Relaxed structures: Fm-3m CaS(100) on P21/m HfSe3(001)

6 cells of CaS(100) on 5 of HfSe3(001), with [01-3] along [120]; the film is strained by +3.6% and −0.3% in the plane and −0.4% along its normal. The learned potential PET-MAD placed the film on the substrate, for up to three pairs of terminations. DFT then relaxed up to 6 Å on each side of the interface, with the rest of the substrate held and the rest of the film rigid, and the same atoms of each slab alone.

The interface (42 Ca, 30 Hf, 42 S and 90 Se atoms), relaxed in r2SCAN+rVV10:
204
Lattice="-7.4461 5.3766 0 -3.723 -10.7531 0 0 0 60.48" pbc="T T F"
Se -6.521 -8.61 7.598
Se -10.237 -5.59 7.577
Se -6.514 -5.59 7.577
Se -2.791 -5.59 7.577
Se -10.245 -3.234 7.598
Se -6.521 -3.234 7.598
Se -2.799 -3.234 7.598
Se -6.514 -0.213 7.577
Se -2.791 -0.213 7.577
Se -6.521 2.143 7.598
Hf -4.657 -9.793 9.198
Hf -8.38 -4.417 9.198
Hf -4.657 -4.417 9.198
Hf -8.38 0.96 9.198
Hf -4.657 0.96 9.198
Se -8.377 -7.104 10.188
Se -4.654 -7.104 10.188
Se -8.377 -1.727 10.188
Se -4.654 -1.727 10.188
Se -0.931 -1.727 10.188
Se -10.239 -4.42 11.168
Se -6.516 -4.42 11.168
Se -2.793 -4.42 11.168
Se -6.516 0.956 11.168
Se -2.793 0.956 11.168
Hf -6.515 -7.108 12.155
Hf -2.792 -7.108 12.155
Hf -6.515 -1.731 12.155
Hf -2.792 -1.731 12.155
Hf -6.515 3.645 12.155
Se -4.654 -8.302 13.753
Se -8.377 -5.937 13.785
Se -4.654 -5.937 13.785
Se -8.377 -2.925 13.753
Se -4.654 -2.925 13.753
Se -8.377 -0.561 13.785
Se -4.654 -0.561 13.785
Se -0.931 -0.561 13.785
Se -8.377 2.452 13.753
Se -4.654 2.452 13.753
Se -6.515 -7.375 17.028
Se -2.792 -7.375 17.028
Se -10.238 -4.363 16.995
Se -6.515 -4.363 16.995
Se -2.792 -4.363 16.995
Se -6.515 -1.999 17.028
Se -2.792 -1.999 17.028
Se -6.515 1.014 16.995
Se -2.792 1.014 16.995
Se -6.515 3.378 17.028
Hf -4.654 -8.569 18.625
Hf -8.377 -3.192 18.625
Hf -4.654 -3.192 18.625
Hf -8.377 2.184 18.625
Hf -4.654 2.184 18.625
Se -8.377 -5.878 19.604
Se -4.654 -5.878 19.604
Se -8.377 -0.501 19.604
Se -4.654 -0.501 19.604
Se -0.931 -0.501 19.604
Se -6.515 -8.568 20.592
Se -10.238 -3.192 20.592
Se -6.515 -3.192 20.592
Se -2.792 -3.192 20.592
Se -6.515 2.185 20.592
Hf -10.238 -5.877 21.571
Hf -6.515 -5.877 21.571
Hf -2.792 -5.877 21.571
Hf -6.515 -0.5 21.571
Hf -2.792 -0.5 21.571
Se -8.377 -7.071 23.168
Se -4.654 -7.071 23.168
Se -8.377 -4.706 23.2
Se -4.654 -4.706 23.2
Se -8.377 -1.694 23.168
Se -4.654 -1.694 23.168
Se -0.931 -1.694 23.168
Se -8.377 0.67 23.2
Se -4.654 0.67 23.2
Se -0.931 0.67 23.2
Se -6.515 -8.509 26.411
Se -6.515 -6.144 26.443
Se -2.792 -6.144 26.443
Se -10.238 -3.132 26.411
Se -6.515 -3.132 26.411
Se -2.792 -3.132 26.411
Se -6.515 -0.768 26.443
Se -2.792 -0.768 26.443
Se -6.515 2.244 26.411
Se -6.515 4.609 26.443
Hf -8.377 -7.338 28.041
Hf -4.654 -7.338 28.041
Hf -8.377 -1.961 28.041
Hf -4.654 -1.961 28.041
Hf -0.931 -1.961 28.041
Se -4.65 -10.015 29.027
Se -8.379 -4.657 29.034
Se -4.658 -4.643 29.016
Se -8.378 0.732 28.999
Se -4.649 0.718 29.005
Se -6.514 -7.34 30.009
Se -2.795 -7.344 30.007
Se -6.508 -1.964 30.012
Se -2.799 -1.964 30.012
Se -6.515 3.417 30.005
Hf -10.243 -4.657 31.002
Hf -6.508 -4.637 30.993
Hf -2.782 -4.641 30.972
Hf -6.52 0.725 30.966
Hf -2.801 0.709 30.981
Se -4.642 -5.871 32.494
Se -8.385 -0.468 32.545
Se -4.655 1.943 32.479
Se -8.404 -3.454 32.59
Se -0.924 -0.499 32.551
Se -8.352 1.889 32.626
Se -4.686 -8.892 32.685
Se -8.343 -5.817 32.676
Se -4.625 -3.507 32.67
Se -4.69 -0.415 32.67
S -4.78 -6.741 35.947
S -10.363 -4.954 35.934
S -6.643 -3.16 35.927
S -2.905 -1.371 35.921
S -4.784 2.21 35.934
Ca -7.585 -5.852 35.996
Ca -3.858 -4.048 36.002
Ca -9.423 -2.272 36.001
Ca -5.697 -0.483 36.001
S -8.508 0.414 35.969
Ca -1.966 1.323 35.995
Ca -7.587 3.108 35.988
Ca -4.779 -6.747 38.759
S -7.573 -5.854 38.77
Ca -10.364 -4.959 38.754
S -3.851 -4.057 38.773
Ca -6.642 -3.165 38.754
S -9.433 -2.272 38.772
Ca -2.913 -1.372 38.751
S -5.705 -0.478 38.771
Ca -8.502 0.419 38.766
S -1.986 1.317 38.768
Ca -4.78 2.211 38.757
S -7.57 3.107 38.768
S -4.778 -6.749 41.586
Ca -7.571 -5.853 41.586
S -10.363 -4.957 41.586
Ca -3.848 -4.061 41.586
S -6.64 -3.165 41.586
Ca -9.432 -2.269 41.586
S -2.917 -1.373 41.586
Ca -5.709 -0.477 41.586
S -8.501 0.42 41.586
Ca -1.986 1.316 41.586
S -4.778 2.212 41.586
Ca -7.571 3.108 41.586
Ca -4.778 -6.749 44.419
S -7.571 -5.853 44.419
Ca -10.363 -4.957 44.419
S -3.848 -4.061 44.419
Ca -6.64 -3.165 44.419
S -9.432 -2.269 44.419
Ca -2.917 -1.373 44.419
S -5.709 -0.477 44.419
Ca -8.501 0.42 44.419
S -1.986 1.316 44.419
Ca -4.778 2.212 44.419
S -7.571 3.108 44.419
S -4.778 -6.749 47.251
Ca -7.571 -5.853 47.251
S -10.363 -4.957 47.251
Ca -3.848 -4.061 47.251
S -6.64 -3.165 47.251
Ca -9.432 -2.269 47.251
S -2.917 -1.373 47.251
Ca -5.709 -0.477 47.251
S -8.501 0.42 47.251
Ca -1.986 1.316 47.251
S -4.778 2.212 47.251
Ca -7.571 3.108 47.251
Ca -4.773 -6.752 50.094
S -7.57 -5.855 50.06
Ca -10.357 -4.96 50.094
S -3.847 -4.062 50.06
Ca -6.634 -3.168 50.094
S -9.432 -2.27 50.06
Ca -2.911 -1.376 50.094
S -5.709 -0.478 50.06
Ca -8.496 0.417 50.094
S -1.986 1.314 50.06
Ca -4.773 2.209 50.094
S -7.57 3.106 50.06
Ca -7.564 -5.858 52.834
Ca -3.841 -4.066 52.834
Ca -9.426 -2.273 52.834
Ca -5.703 -0.481 52.834
Ca -1.98 1.311 52.834
Ca -7.564 3.103 52.834
S -4.773 -6.753 52.918
S -10.358 -4.96 52.918
S -6.635 -3.168 52.918
S -2.912 -1.376 52.918
S -8.496 0.416 52.918
S -4.773 2.208 52.918

The strained slab of Fm-3m CaS(100) alone (42 Ca and 42 S atoms), relaxed in r2SCAN+rVV10:
84
Lattice="-7.4461 5.3766 0 -3.723 -10.7531 0 0 0 30.24" pbc="T T F"
S -4.779 -6.756 6.62
S -10.365 -4.964 6.62
S -6.641 -3.172 6.62
S -2.918 -1.379 6.62
S -8.503 0.413 6.621
S -4.78 2.205 6.62
Ca -7.569 -5.863 6.706
Ca -3.847 -4.07 6.706
Ca -9.43 -2.277 6.706
Ca -5.707 -0.484 6.706
Ca -1.98 1.306 6.706
Ca -7.57 3.098 6.706
Ca -4.78 -6.756 9.446
Ca -10.366 -4.963 9.446
Ca -6.642 -3.171 9.445
Ca -2.919 -1.379 9.445
Ca -8.504 0.413 9.446
Ca -4.78 2.206 9.445
S -7.575 -5.858 9.478
S -3.851 -4.066 9.477
S -9.436 -2.274 9.477
S -5.713 -0.482 9.477
S -1.989 1.311 9.478
S -7.574 3.103 9.477
S -4.783 -6.752 12.288
Ca -7.575 -5.856 12.288
S -10.367 -4.96 12.288
Ca -3.852 -4.064 12.288
S -6.644 -3.168 12.288
Ca -9.437 -2.272 12.288
S -2.921 -1.376 12.288
Ca -5.713 -0.48 12.288
S -8.506 0.416 12.288
Ca -1.99 1.313 12.288
S -4.783 2.209 12.288
Ca -7.575 3.105 12.288
Ca -4.783 -6.752 15.121
S -7.575 -5.856 15.121
Ca -10.367 -4.96 15.121
S -3.852 -4.064 15.121
Ca -6.644 -3.168 15.121
S -9.437 -2.272 15.121
Ca -2.921 -1.376 15.121
S -5.713 -0.48 15.121
Ca -8.506 0.416 15.121
S -1.99 1.313 15.121
Ca -4.783 2.209 15.121
S -7.575 3.105 15.121
S -4.783 -6.752 17.953
Ca -7.575 -5.856 17.953
S -10.367 -4.96 17.953
Ca -3.852 -4.064 17.953
S -6.644 -3.168 17.953
Ca -9.437 -2.272 17.953
S -2.921 -1.376 17.953
Ca -5.713 -0.48 17.953
S -8.506 0.416 17.953
Ca -1.99 1.313 17.953
S -4.783 2.209 17.953
Ca -7.575 3.105 17.953
Ca -4.777 -6.755 20.796
S -7.575 -5.858 20.762
Ca -10.362 -4.963 20.796
S -3.852 -4.066 20.762
Ca -6.639 -3.171 20.796
S -9.436 -2.273 20.762
Ca -2.916 -1.378 20.796
S -5.713 -0.481 20.762
Ca -8.5 0.414 20.796
S -1.99 1.311 20.762
Ca -4.777 2.206 20.796
S -7.575 3.103 20.762
Ca -7.569 -5.861 23.536
Ca -3.846 -4.069 23.536
Ca -9.43 -2.277 23.536
Ca -5.707 -0.484 23.536
Ca -1.984 1.308 23.536
Ca -7.569 3.1 23.536
S -4.778 -6.756 23.62
S -10.362 -4.963 23.62
S -6.639 -3.171 23.62
S -2.916 -1.379 23.62
S -8.501 0.413 23.62
S -4.778 2.205 23.62
